Relaxed structures from a DFT study of interstitial H near the interface of SiO2 on Si0.75Ge0.25(001) strained to Si

They can include metastable forms and reference structures, such as a clean host or a free molecule. Learned potentials proposed many of the starting structures, and made any amorphous part.

A periodic cell (Ge20H7O69Si113, charge +1), relaxed in HSE06:
209
Lattice="10.8886 0 0 0 10.8886 0 0.5327 0.1803 30.2467" pbc="T T T"
O 2.832 8.208 0.162
O 8.335 2.744 0.251
Si 4.418 4.132 0.619
Si 1.667 7.115 0.572
Si 3.948 9.334 0.622
Si 1.294 1.283 0.703
Si 7.262 1.592 0.74
Si 9.165 9.122 0.739
Si 9.458 3.797 0.835
Si 7.474 7.394 0.761
Si 2.807 5.422 1.812
Si 5.594 8.215 1.927
Si 2.833 0.044 1.968
Si 5.693 2.783 2.041
Si 8.333 5.54 1.965
Si 0.115 8.214 1.955
Si 8.311 10.881 2.066
Si 0.061 2.615 2.169
Si 4.176 6.795 3.208
Si 4.226 1.418 3.311
Si 1.517 4.079 3.304
Si 1.479 9.562 3.336
Si 7.019 4.161 3.384
Si 9.726 6.807 3.356
Si 6.859 9.593 3.365
Si 9.622 1.293 3.511
Si 2.877 8.183 4.642
Si 8.365 8.265 4.639
Si 2.891 2.769 4.7
Ge 5.468 5.418 4.665
Ge 5.519 0.039 4.777
Si 8.315 2.762 4.777
Ge 0.167 5.424 4.753
Ge 0.136 10.833 4.83
Ge 6.701 7.109 5.868
Ge 1.546 1.394 6.142
Ge 1.561 6.839 6.126
Si 4.142 9.533 6.125
Ge 6.947 1.409 6.172
Si 9.734 4.011 6.158
Si 4.195 4.079 6.167
Si 9.633 9.496 6.2
H 7.536 5.992 6.785
Si 5.565 2.751 7.544
Si 2.879 5.447 7.543
Si 0.144 8.16 7.52
Si 2.853 10.883 7.535
Si 8.311 10.896 7.548
Si 0.17 2.7 7.569
Si 5.502 8.259 7.562
Si 8.517 5.228 7.73
Si 4.203 1.381 8.873
Si 9.663 1.361 8.925
Si 1.538 4.064 8.9
Si 4.216 6.816 8.914
Si 9.715 6.826 8.927
Si 1.5 9.511 8.89
Si 6.946 9.547 8.901
Si 6.947 4.016 8.967
Si 8.303 8.163 10.234
Si 2.905 2.735 10.275
Si 8.329 2.704 10.335
Ge 5.594 5.442 10.307
Ge 11.043 5.393 10.299
Si 2.869 8.195 10.279
Ge 5.541 10.91 10.276
Ge 11.018 10.85 10.302
Ge 1.554 1.367 11.683
Ge 6.903 1.393 11.736
Si 4.236 4.061 11.7
Si 9.673 4.058 11.718
Ge 1.544 6.793 11.697
Ge 6.996 6.83 11.714
Si 9.615 9.468 11.652
Si 4.179 9.564 11.685
Si 10.951 8.102 13.017
Si 5.566 8.235 13.001
Si 8.244 10.803 13.003
Si 11.058 2.712 13.051
Si 2.937 5.423 13.079
Si 8.352 5.425 13.106
Si 2.876 10.899 13.138
Si 5.549 2.781 13.172
Si 9.626 1.283 14.249
Si 1.437 9.43 14.321
Si 1.572 4.049 14.407
Si 4.286 6.882 14.377
Si 6.891 9.515 14.436
Si 6.989 4.133 14.508
Si 9.659 6.798 14.502
Si 4.195 1.414 14.564
Si 10.91 10.75 15.588
Si 8.39 2.645 15.689
Si 2.822 8.154 15.7
Ge 11.107 5.407 15.805
Ge 5.789 5.744 15.847
Si 8.274 8.205 15.808
Si 3.032 2.967 15.946
Ge 5.592 10.912 15.903
O 1.076 0.883 16.308
Si 10.088 3.616 16.965
Si 7.314 1.162 17.143
Si 4.219 4.597 17.078
Si 1.827 6.57 17.118
Si 3.971 9.609 17.093
Si 9.424 9.749 17.084
Si 0.817 2.006 17.447
O 2.323 2.622 17.436
Ge 6.949 7.178 17.516
O 3.039 5.601 17.634
O 8.381 10.902 17.627
H 3.034 10.539 17.779
O 5.04 3.979 18.334
H 9.64 4.002 18.312
O 6.821 2.022 18.432
O 1.108 7.211 18.423
O 10.004 8.954 18.39
Si 5.346 8.573 18.624
O 11.201 1.234 18.77
Si 6.333 3.41 19.106
O 7.56 4.476 19.148
O 9.603 6.423 19.192
Si 10.643 7.676 19.162
Si 8.029 6.023 19.393
O 5.933 9.87 19.455
O 4.764 7.546 19.764
Si 10.929 1.262 20.36
O 5.848 3.114 20.597
O 11.057 8.165 20.641
O 9.342 1.205 20.727
O 0.681 2.631 20.889
O 4.652 0.803 21.016
O 7.764 6.327 20.973
Si 5.646 10.425 20.956
O 0.71 10.801 20.966
O 3.264 2.989 21.238
Si 4.576 7.686 21.374
Si 4.718 2.357 21.462
O 1.601 4.986 21.64
Si 10.942 9.462 21.6
O 7.049 10.908 21.56
O 3.056 7.28 21.725
Si 8.602 0.269 21.836
Si 1.79 3.367 21.792
O 4.943 9.215 21.778
O 9.362 9.731 21.843
O 5.545 6.698 22.194
Si 7.034 6.125 22.411
Si 2.34 6.094 22.556
O 6.991 4.57 22.872
O 5.218 2.544 22.99
O 0.785 9.181 23
O 8.743 0.965 23.277
O 1.527 2.833 23.289
O 3.482 5.272 23.352
O 7.731 6.977 23.597
O 1.351 6.72 23.659
Si 6.209 3.513 23.827
H 1.972 3.242 24.035
Si 0.673 8.087 24.177
O 10.034 7.767 24.499
Si 8.096 1.222 24.723
O 7.214 2.574 24.668
O 5.34 4.363 24.897
Si 3.929 5.132 24.884
Si 8.597 7.24 24.935
O 7.194 10.822 25.155
O 2.752 4.227 25.547
O 1.373 8.653 25.499
O 4.063 6.581 25.567
O 9.325 1.459 25.746
O 8.736 5.838 25.752
O 7.962 8.386 25.897
O 5.448 8.843 25.951
Si 6.89 9.573 26.146
H 2.839 10.633 26.083
O 0.763 2.709 26.391
Si 4.549 7.68 26.648
Si 2.156 9.466 26.649
Si 2.036 3.59 26.841
Si 10.159 2.255 26.863
O 9.365 3.63 27.218
Si 8.972 5.206 27.218
O 3.255 8.426 27.275
O 3.116 2.651 27.585
O 6.923 10.202 27.65
O 5.296 4.176 27.659
O 1.623 4.802 27.817
O 5.4 6.858 27.769
O 1.105 9.981 27.774
O 10.177 6.045 27.936
O 5.369 1.472 27.974
O 10.354 1.207 28.094
O 7.606 5.384 28.057
Si 4.571 2.847 28.246
Si 6.026 5.472 28.323
Si 6.16 0.261 28.709
Si 0.583 5.56 28.778
Si 11.034 10.791 28.783
O 9.935 9.767 29.414
O 1.385 6.769 29.493
H 7.733 7.323 29.577
O 5.119 10.233 29.55
O 7.226 0.97 29.692
O 4.428 3.141 29.838
O 10.939 4.508 29.877
O 5.775 5.39 29.934
H 2.38 2.415 29.989
O 0.966 0.368 30.096

A periodic cell (Ge20H7O69Si113, net moment 1 μB), relaxed in HSE06:
209
Lattice="10.8886 0 0 0 10.8886 0 0.5327 0.1803 30.2467" pbc="T T T"
O 2.823 8.206 0.171
O 8.321 2.725 0.27
Si 4.408 4.138 0.63
Si 1.664 7.115 0.608
Si 3.942 9.327 0.644
Si 1.289 1.277 0.709
Si 9.15 9.118 0.743
Si 7.246 1.578 0.768
Si 9.444 3.788 0.846
Si 7.462 7.388 0.77
Si 2.829 5.437 1.849
Si 5.589 8.212 1.95
Si 2.823 0.041 1.984
Si 5.667 2.78 2.05
Si 8.326 5.534 1.973
Si 0.097 8.227 1.97
Si 8.29 10.856 2.088
Si 0.058 2.611 2.172
Si 4.207 1.412 3.331
Si 1.522 4.077 3.298
Si 4.208 6.792 3.265
Si 6.989 4.163 3.383
Si 9.7 6.825 3.366
Si 1.471 9.569 3.36
Si 6.858 9.561 3.406
Si 9.617 1.276 3.501
Si 8.299 2.748 4.738
Si 2.87 2.777 4.719
Ge 0.163 5.427 4.721
Ge 5.541 5.462 4.742
Si 2.87 8.184 4.662
Si 8.298 8.196 4.704
Ge 5.51 0.034 4.787
Ge 0.121 10.848 4.863
Si 4.208 4.083 6.149
Si 9.636 4.093 6.081
Ge 1.544 6.83 6.13
Ge 6.932 6.87 6.147
Si 4.134 9.534 6.137
Ge 6.943 1.412 6.173
Ge 1.487 1.451 6.182
Si 9.615 9.469 6.185
Si 5.56 2.76 7.544
Si 8.311 5.435 7.483
Si 2.899 5.45 7.53
Si 11.011 8.15 7.527
Si 5.523 8.22 7.527
Si 2.827 10.905 7.549
Si 8.29 10.859 7.533
Si 10.834 2.897 7.74
H 9.863 3.85 8.577
Si 9.619 1.283 8.949
Si 4.215 1.373 8.871
Si 1.596 4.084 8.922
Si 6.988 4.069 8.877
Si 4.223 6.827 8.909
Si 9.677 6.763 8.864
Si 1.498 9.494 8.884
Si 6.926 9.519 8.895
Si 8.318 8.139 10.201
Si 2.929 2.724 10.278
Si 8.314 2.715 10.289
Ge 5.604 5.424 10.272
Ge 11.055 5.407 10.279
Si 2.869 8.189 10.277
Ge 11.019 10.817 10.305
Ge 5.551 10.904 10.274
Si 9.599 9.452 11.646
Ge 1.547 1.365 11.668
Ge 6.895 1.426 11.718
Si 4.244 4.07 11.693
Si 9.679 4.052 11.68
Ge 1.524 6.808 11.695
Ge 6.992 6.824 11.686
Si 4.177 9.565 11.675
Si 11.051 2.714 13.034
Si 10.941 8.111 13.022
Si 5.566 8.231 12.984
Si 8.233 10.815 12.978
Si 2.93 5.432 13.062
Si 8.353 5.418 13.075
Si 2.87 10.9 13.127
Si 5.538 2.784 13.172
Si 9.624 1.281 14.232
Si 1.433 9.437 14.318
Si 1.569 4.05 14.39
Si 4.283 6.883 14.364
Si 6.887 9.519 14.416
Si 6.992 4.133 14.49
Si 9.65 6.792 14.488
Si 4.185 1.416 14.558
Si 10.905 10.754 15.581
Si 8.387 2.643 15.673
Si 2.819 8.154 15.69
Ge 11.104 5.407 15.789
Ge 5.786 5.741 15.833
Si 8.267 8.206 15.792
Si 3.023 2.968 15.937
Ge 5.589 10.911 15.89
O 1.064 0.882 16.32
Si 10.078 3.622 16.951
Si 7.31 1.163 17.129
Si 4.214 4.598 17.063
Si 1.823 6.569 17.104
Si 3.969 9.609 17.084
Si 9.416 9.749 17.068
Si 0.806 2.018 17.442
O 2.312 2.632 17.433
Ge 6.941 7.179 17.502
O 3.037 5.604 17.627
O 8.375 10.902 17.622
H 3.036 10.536 17.779
O 5.031 3.98 18.327
H 9.628 4.008 18.298
O 6.819 2.024 18.424
O 1.102 7.206 18.415
O 9.998 8.956 18.38
Si 5.343 8.572 18.614
O 11.193 1.256 18.775
Si 6.327 3.411 19.093
Si 10.637 7.677 19.148
O 7.551 4.48 19.151
O 9.595 6.426 19.193
Si 8.018 6.03 19.383
O 5.931 9.866 19.455
O 4.761 7.549 19.765
Si 10.917 1.271 20.36
O 5.84 3.113 20.587
O 11.053 8.169 20.63
O 9.331 1.212 20.733
O 0.667 2.634 20.908
O 4.644 0.804 21.011
O 7.755 6.332 20.969
Si 5.638 10.426 20.95
O 0.698 10.807 20.962
O 3.256 2.989 21.236
Si 4.573 7.69 21.371
Si 4.712 2.359 21.452
O 1.595 4.988 21.644
Si 10.932 9.463 21.587
O 7.039 10.912 21.563
O 3.051 7.284 21.724
Si 8.593 0.269 21.836
Si 1.785 3.37 21.798
O 4.934 9.22 21.778
O 9.352 9.73 21.833
O 5.54 6.706 22.198
Si 7.03 6.13 22.408
Si 2.334 6.1 22.556
O 6.982 4.575 22.87
O 5.212 2.547 22.981
O 0.776 9.186 22.989
O 8.737 0.955 23.282
O 1.532 2.839 23.298
O 3.474 5.278 23.354
O 7.732 6.977 23.597
O 1.34 6.727 23.654
Si 6.2 3.515 23.822
H 1.969 3.257 24.044
Si 0.667 8.098 24.172
O 10.027 7.784 24.501
Si 8.089 1.223 24.727
O 7.206 2.574 24.66
O 5.328 4.36 24.892
Si 3.921 5.136 24.886
Si 8.593 7.247 24.938
O 7.184 10.826 25.164
O 2.738 4.239 25.547
O 1.377 8.668 25.485
O 4.062 6.586 25.564
O 9.319 1.468 25.744
O 8.744 5.848 25.754
O 7.951 8.391 25.897
O 5.438 8.847 25.96
H 2.842 10.634 26.103
Si 6.879 9.578 26.158
O 0.757 2.716 26.393
Si 4.542 7.679 26.656
Si 2.147 9.466 26.656
Si 2.03 3.596 26.847
Si 10.154 2.26 26.868
O 9.359 3.636 27.214
Si 8.976 5.215 27.224
O 3.241 8.417 27.275
O 3.119 2.653 27.569
O 5.303 4.172 27.655
O 6.91 10.206 27.658
O 1.623 4.805 27.826
O 5.393 6.853 27.769
O 1.084 9.976 27.766
O 10.184 6.049 27.938
O 5.358 1.471 27.991
O 7.605 5.394 28.05
O 10.348 1.206 28.09
Si 4.566 2.852 28.252
Si 6.025 5.469 28.329
Si 6.148 0.259 28.731
Si 0.579 5.552 28.799
Si 11.021 10.788 28.789
O 9.919 9.77 29.413
O 1.382 6.749 29.529
H 7.711 7.33 29.585
O 5.107 10.225 29.56
O 7.217 0.965 29.705
O 4.399 3.166 29.832
O 10.912 4.481 29.862
O 5.778 5.385 29.934
H 2.381 2.397 29.986
O 0.965 0.364 30.088

A periodic cell (Ge20H7O69Si113, net moment 1 μB), relaxed in HSE06:
209
Lattice="10.8886 0 0 0 10.8886 0 0.5327 0.1803 30.2467" pbc="T T T"
O 2.838 8.188 0.172
O 8.346 2.697 0.271
Si 4.449 4.111 0.622
Si 1.689 7.083 0.602
Si 3.959 9.305 0.65
Si 1.304 1.25 0.705
Si 9.166 9.066 0.729
Si 7.272 1.548 0.767
Si 9.462 3.765 0.85
Si 7.471 7.351 0.771
Si 2.873 5.41 1.828
Si 2.835 0.015 1.985
Si 8.336 5.504 1.981
Si 0.112 8.177 1.966
Si 5.606 8.19 1.957
Si 5.7 2.751 2.052
Si 8.315 10.806 2.064
Si 0.081 2.592 2.167
Si 4.23 1.39 3.324
Si 1.565 4.056 3.271
Si 4.226 6.767 3.269
Si 1.48 9.527 3.349
Si 7.012 4.138 3.4
Si 9.709 6.791 3.381
Si 6.878 9.543 3.41
Si 9.638 1.228 3.469
Si 8.317 2.677 4.707
Si 2.897 2.752 4.704
Ge 0.229 5.407 4.691
Si 2.883 8.16 4.66
Si 8.318 8.184 4.715
Ge 5.548 5.433 4.751
Ge 0.137 10.807 4.837
Ge 5.523 10.903 4.789
Si 9.928 3.79 5.92
Ge 1.556 1.368 6.141
Ge 1.543 6.83 6.139
Ge 6.888 6.907 6.137
Si 4.147 9.509 6.143
Ge 6.941 1.41 6.181
Si 4.192 4.077 6.159
Si 9.614 9.481 6.194
H 8.979 4.768 6.809
Si 5.549 2.765 7.546
Si 2.875 5.448 7.546
Si 5.514 8.227 7.539
Si 11.002 8.159 7.528
Si 2.857 10.863 7.532
Si 8.293 10.886 7.549
Si 0.185 2.669 7.566
Si 8.054 5.694 7.77
Si 4.179 1.394 8.869
Si 9.626 1.38 8.914
Si 1.51 4.081 8.891
Si 4.193 6.843 8.917
Si 9.655 6.871 8.948
Si 1.47 9.522 8.886
Si 6.91 9.547 8.902
Si 6.878 4.091 8.962
Si 2.873 2.752 10.27
Si 8.293 2.764 10.292
Ge 10.993 5.412 10.272
Ge 5.522 5.454 10.338
Si 2.834 8.212 10.277
Si 8.285 8.213 10.264
Ge 5.517 10.928 10.271
Ge 10.981 10.87 10.296
Ge 1.521 1.384 11.676
Ge 6.877 1.439 11.708
Si 4.174 4.08 11.726
Si 9.641 4.081 11.706
Ge 1.495 6.809 11.681
Ge 6.961 6.85 11.706
Si 9.58 9.516 11.681
Si 4.15 9.583 11.679
Si 11.023 2.734 13.042
Si 10.919 8.126 13.015
Si 5.535 8.255 12.998
Si 8.206 10.858 13.008
Si 2.878 5.449 13.088
Si 8.319 5.447 13.098
Si 2.845 10.917 13.132
Si 5.515 2.8 13.169
Si 9.594 1.319 14.259
Si 1.407 9.451 14.319
Si 1.524 4.07 14.412
Si 4.247 6.906 14.372
Si 6.855 9.546 14.428
Si 6.959 4.153 14.502
Si 9.625 6.819 14.497
Si 4.164 1.432 14.561
Si 10.879 10.772 15.583
Si 8.357 2.675 15.7
Si 2.791 8.177 15.703
Ge 11.065 5.428 15.812
Ge 5.753 5.761 15.837
Si 8.242 8.232 15.797
Si 2.997 2.986 15.939
Ge 5.557 10.93 15.907
O 1.048 0.895 16.317
Si 10.055 3.638 16.98
Si 7.282 1.179 17.142
Si 4.186 4.615 17.069
Si 1.797 6.587 17.111
Si 3.943 9.623 17.105
Si 9.393 9.769 17.078
Si 0.788 2.027 17.445
O 2.295 2.64 17.437
Ge 6.921 7.192 17.501
O 3.008 5.618 17.635
O 8.352 10.922 17.631
H 3.012 10.545 17.808
O 5.004 3.992 18.329
H 9.627 4.009 18.339
O 6.787 2.033 18.44
O 1.083 7.229 18.422
O 9.974 8.974 18.389
Si 5.328 8.579 18.621
O 11.179 1.256 18.775
Si 6.299 3.425 19.098
O 7.526 4.492 19.143
O 9.575 6.44 19.189
Si 10.615 7.693 19.153
Si 7.998 6.039 19.38
O 5.923 9.87 19.46
O 4.761 7.549 19.773
Si 10.907 1.273 20.361
O 5.815 3.135 20.594
O 11.035 8.175 20.636
O 9.322 1.211 20.735
O 0.655 2.638 20.905
O 4.643 0.808 21.013
O 7.744 6.329 20.969
Si 5.634 10.428 20.956
O 0.692 10.811 20.963
O 3.241 2.98 21.256
Si 4.573 7.69 21.38
Si 4.702 2.361 21.462
O 1.59 4.991 21.64
Si 10.929 9.469 21.595
O 7.035 10.911 21.57
O 3.052 7.282 21.729
Si 8.588 0.272 21.844
Si 1.769 3.372 21.803
O 4.93 9.222 21.785
O 9.35 9.736 21.851
O 5.54 6.708 22.211
Si 7.028 6.125 22.412
Si 2.332 6.096 22.556
O 6.983 4.569 22.874
O 5.214 2.54 22.987
O 0.787 9.188 22.988
O 8.73 0.964 23.285
O 1.499 2.852 23.303
O 3.468 5.268 23.353
O 7.742 6.968 23.596
O 1.34 6.724 23.655
Si 6.202 3.508 23.828
H 1.946 3.261 24.048
Si 0.676 8.1 24.171
O 10.034 7.795 24.496
Si 8.088 1.215 24.735
O 7.202 2.567 24.673
O 5.329 4.358 24.892
Si 3.917 5.125 24.885
Si 8.608 7.237 24.934
O 7.189 10.812 25.166
O 2.74 4.218 25.544
O 1.392 8.663 25.484
O 4.055 6.574 25.564
O 9.321 1.454 25.749
O 8.777 5.835 25.74
O 7.959 8.373 25.898
O 5.448 8.826 25.959
H 2.865 10.621 26.103
Si 6.888 9.56 26.158
O 0.773 2.68 26.396
Si 4.549 7.66 26.656
Si 2.166 9.457 26.656
Si 2.042 3.568 26.846
Si 10.166 2.237 26.87
O 9.383 3.622 27.21
Si 9.001 5.201 27.212
O 3.253 8.405 27.279
O 3.139 2.632 27.565
O 5.326 4.144 27.648
O 6.924 10.181 27.66
O 1.632 4.772 27.828
O 5.4 6.826 27.764
O 1.104 9.969 27.765
O 10.205 6.036 27.931
O 5.371 1.442 27.985
O 7.624 5.382 28.025
O 10.35 1.182 28.093
Si 4.586 2.827 28.248
Si 6.047 5.445 28.316
Si 6.163 0.236 28.732
Si 0.595 5.534 28.796
Si 11.03 10.764 28.79
O 9.938 9.728 29.402
O 1.41 6.726 29.518
H 7.708 7.286 29.589
O 5.128 10.202 29.567
O 7.233 0.951 29.698
O 4.428 3.139 29.83
O 10.92 4.475 29.866
O 5.819 5.352 29.923
H 2.405 2.356 29.973
O 0.963 0.341 30.095

A periodic cell (Ge20H7O69Si113, charge -1), relaxed in HSE06:
209
Lattice="10.8886 0 0 0 10.8886 0 0.5327 0.1803 30.2467" pbc="T T T"
O 2.83 8.193 0.17
O 8.332 2.712 0.266
Si 4.413 4.13 0.643
Si 1.673 7.102 0.623
Si 1.298 1.268 0.723
Si 3.946 9.316 0.656
Si 7.257 1.57 0.783
Si 7.47 7.382 0.781
Si 9.157 9.111 0.758
Si 9.449 3.777 0.855
Si 2.836 5.424 1.866
Si 2.829 0.027 1.993
Si 8.331 5.524 1.981
Si 0.106 8.216 1.977
Si 5.596 8.205 1.96
Si 5.673 2.767 2.053
Si 8.303 10.85 2.106
Si 0.062 2.604 2.18
Si 4.209 1.409 3.337
Si 1.532 4.057 3.318
Si 4.219 6.783 3.278
Si 6.989 4.153 3.388
Si 9.707 6.818 3.372
Si 1.468 9.563 3.373
Si 6.865 9.553 3.419
Si 9.635 1.266 3.523
Si 2.858 2.73 4.737
Si 8.308 2.749 4.738
Ge 0.16 5.413 4.725
Si 2.875 8.175 4.663
Si 8.303 8.185 4.714
Ge 5.552 5.458 4.759
Ge 5.513 10.915 4.791
Ge 0.167 10.866 4.886
Si 4.198 4.07 6.138
Si 9.643 4.079 6.098
Ge 1.542 6.823 6.129
Si 4.148 9.514 6.143
Ge 6.946 1.413 6.173
Ge 6.964 6.843 6.175
Si 9.628 9.479 6.172
Ge 1.44 1.513 6.273
Si 5.551 2.76 7.541
Si 2.895 5.44 7.53
Si 8.341 5.402 7.526
Si 5.538 8.205 7.516
Si 11.01 8.155 7.523
Si 2.83 10.9 7.505
Si 8.296 10.858 7.531
Si 10.8 2.933 7.75
H 9.763 3.912 8.666
Si 9.619 1.304 8.932
Si 4.199 1.367 8.854
Si 1.565 4.091 8.915
Si 6.963 4.074 8.883
Si 4.213 6.834 8.898
Si 9.672 6.784 8.873
Si 1.504 9.507 8.865
Si 6.916 9.528 8.886
Si 8.308 8.159 10.196
Si 2.913 2.73 10.256
Si 8.322 2.745 10.264
Ge 5.58 5.431 10.266
Ge 11.035 5.419 10.272
Si 2.861 8.2 10.264
Ge 11.011 10.824 10.282
Ge 5.548 10.921 10.265
Si 9.6 9.463 11.638
Ge 1.539 1.368 11.652
Ge 6.909 1.44 11.7
Si 4.23 4.066 11.683
Si 9.671 4.066 11.678
Ge 1.523 6.809 11.683
Ge 6.985 6.827 11.673
Si 4.176 9.573 11.661
Si 11.046 2.721 13.021
Si 10.942 8.116 13.01
Si 5.562 8.236 12.971
Si 8.232 10.823 12.97
Si 2.925 5.435 13.055
Si 8.346 5.425 13.072
Si 2.865 10.906 13.114
Si 5.536 2.784 13.156
Si 9.623 1.288 14.226
Si 1.427 9.445 14.309
Si 1.563 4.054 14.381
Si 4.278 6.89 14.353
Si 6.883 9.525 14.403
Si 4.18 1.421 14.547
Si 6.982 4.137 14.48
Si 9.646 6.801 14.477
Si 10.901 10.759 15.573
Si 8.381 2.649 15.664
Si 2.814 8.16 15.681
Ge 11.098 5.413 15.78
Ge 5.778 5.744 15.823
Si 8.263 8.213 15.782
Si 3.018 2.974 15.927
Ge 5.585 10.917 15.879
O 1.06 0.875 16.332
Si 10.072 3.627 16.942
Si 7.306 1.168 17.118
Si 4.207 4.604 17.054
Si 1.818 6.573 17.093
Si 3.968 9.61 17.077
Si 9.409 9.755 17.058
Si 0.801 2.026 17.435
O 2.307 2.638 17.429
Ge 6.937 7.18 17.491
O 3.03 5.608 17.627
O 8.371 10.909 17.621
H 3.041 10.533 17.786
O 5.023 3.987 18.324
H 9.628 4.009 18.294
O 6.813 2.028 18.419
O 1.098 7.212 18.409
O 9.991 8.964 18.377
Si 5.343 8.572 18.604
O 11.192 1.275 18.78
Si 6.321 3.416 19.081
Si 10.633 7.683 19.136
O 7.546 4.484 19.15
O 9.591 6.431 19.192
Si 8.011 6.036 19.373
O 5.932 9.864 19.455
O 4.764 7.552 19.764
Si 10.913 1.278 20.36
O 5.836 3.116 20.579
O 11.05 8.172 20.621
O 9.327 1.216 20.737
O 0.661 2.635 20.927
Si 5.637 10.426 20.945
O 4.643 0.804 21.007
O 7.755 6.332 20.966
O 0.693 10.811 20.96
O 3.253 2.987 21.238
Si 4.713 2.36 21.446
Si 4.577 7.692 21.367
O 1.598 4.989 21.648
Si 10.928 9.463 21.579
O 7.035 10.915 21.564
O 3.056 7.284 21.725
Si 8.59 0.269 21.835
Si 1.786 3.371 21.805
O 4.933 9.222 21.778
O 9.347 9.73 21.827
O 5.544 6.711 22.201
Si 7.034 6.131 22.405
Si 2.338 6.102 22.557
O 6.983 4.575 22.868
O 5.215 2.546 22.974
O 0.771 9.186 22.981
O 8.736 0.948 23.284
O 1.542 2.846 23.308
O 3.476 5.279 23.357
O 7.74 6.972 23.596
O 1.342 6.731 23.652
Si 6.202 3.513 23.818
H 1.979 3.269 24.052
Si 0.669 8.104 24.169
O 10.031 7.789 24.503
Si 8.091 1.219 24.729
O 7.207 2.571 24.653
O 5.329 4.355 24.889
Si 3.922 5.133 24.89
Si 8.598 7.245 24.94
O 7.185 10.824 25.168
O 2.738 4.237 25.547
O 1.389 8.677 25.474
O 4.067 6.584 25.564
O 9.323 1.469 25.74
O 8.753 5.848 25.755
O 7.952 8.39 25.894
O 5.44 8.842 25.966
H 2.849 10.633 26.12
Si 6.88 9.577 26.167
O 0.763 2.708 26.394
Si 4.545 7.673 26.663
Si 2.149 9.464 26.663
Si 10.159 2.254 26.872
Si 2.036 3.589 26.853
O 9.363 3.632 27.207
Si 8.985 5.213 27.229
O 3.239 8.409 27.275
O 3.132 2.645 27.56
O 5.314 4.164 27.653
O 6.916 10.204 27.662
O 1.628 4.795 27.828
O 5.397 6.843 27.769
O 1.075 9.966 27.761
O 10.197 6.043 27.935
O 5.366 1.464 27.999
O 7.61 5.391 28.045
O 10.347 1.195 28.085
Si 4.574 2.846 28.259
Si 6.032 5.46 28.337
Si 6.154 0.251 28.747
Si 0.586 5.543 28.81
Si 11.022 10.781 28.798
O 9.921 9.766 29.421
O 1.395 6.735 29.533
H 7.716 7.331 29.593
O 5.111 10.21 29.561
O 7.227 0.954 29.713
O 4.398 3.168 29.83
O 10.909 4.468 29.857
O 5.784 5.374 29.937
H 2.39 2.388 29.997
O 0.98 0.364 30.078
